Relaxed structures from a DFT study of one Cu atom on free-standing graphene with a single C vacancy, at 4% biaxial tension

They can include metastable forms and reference structures, such as a clean host or a free molecule. Learned potentials proposed many of the starting structures, and made any amorphous part.

A slab (C71Cu, net moment 1 μB), relaxed in r2SCAN+rVV10:
72
Lattice="15.3176 0 0 -7.6588 13.2655 0 0 0 14" pbc="T T F"
C 7.657 0 6.541
C 7.657 1.473 6.545
C 6.383 2.212 6.549
C 8.93 2.212 6.549
C 6.383 3.686 6.55
C 8.931 3.686 6.549
C 5.106 4.424 6.549
C 7.657 4.422 6.549
C 10.208 4.425 6.549
C -2.57 4.454 6.548
C 2.566 4.454 6.549
C -2.559 5.913 6.54
C -0.002 5.92 6.539
C 2.556 5.913 6.54
C 5.103 5.896 6.545
C 7.657 5.893 6.549
C 10.211 5.896 6.545
C -3.831 6.633 6.541
C -1.279 6.646 6.537
C 1.275 6.645 6.537
C 3.827 6.633 6.541
C 6.379 6.63 6.549
C 8.934 6.63 6.549
C -3.819 8.094 6.541
C -1.274 8.109 6.536
C 1.271 8.109 6.535
C 3.815 8.094 6.54
C -5.087 8.815 6.549
C -2.545 8.837 6.538
C -0.002 8.844 6.535
C 2.541 8.837 6.537
C 5.083 8.815 6.548
C -2.534 10.306 6.541
C -0.002 10.313 6.536
C 2.53 10.306 6.539
C -1.267 11.049 6.538
C 1.263 11.049 6.537
C -1.261 12.524 6.541
C 1.258 12.524 6.54
C -2.52 13.262 6.55
C 2.516 13.262 6.548
C 2.574 1.487 6.619
C 5.119 1.473 6.556
C 10.195 1.473 6.555
C 12.74 1.487 6.617
C 3.832 2.214 6.572
C 11.482 2.214 6.57
C -1.294 2.291 6.627
C 1.29 2.291 6.628
C -1.297 3.746 6.562
C 1.293 3.747 6.563
C 3.834 3.698 6.556
C 11.48 3.698 6.555
C -0.002 4.461 6.554
C 6.372 8.095 6.555
C 8.942 8.095 6.556
C 7.657 8.839 6.572
C -5.064 10.271 6.564
C 5.06 10.271 6.562
C 7.657 10.291 6.619
C -6.323 11.001 6.629
C -3.798 11.035 6.556
C 3.793 11.035 6.554
C 6.319 11.001 6.627
C -3.769 12.514 6.564
C 3.765 12.514 6.562
C -5.031 13.24 6.629
C 5.027 13.239 6.626
C -0.002 1.708 6.738
C -6.183 12.412 6.74
C 6.178 12.412 6.737
Cu 15.315 0 7.465
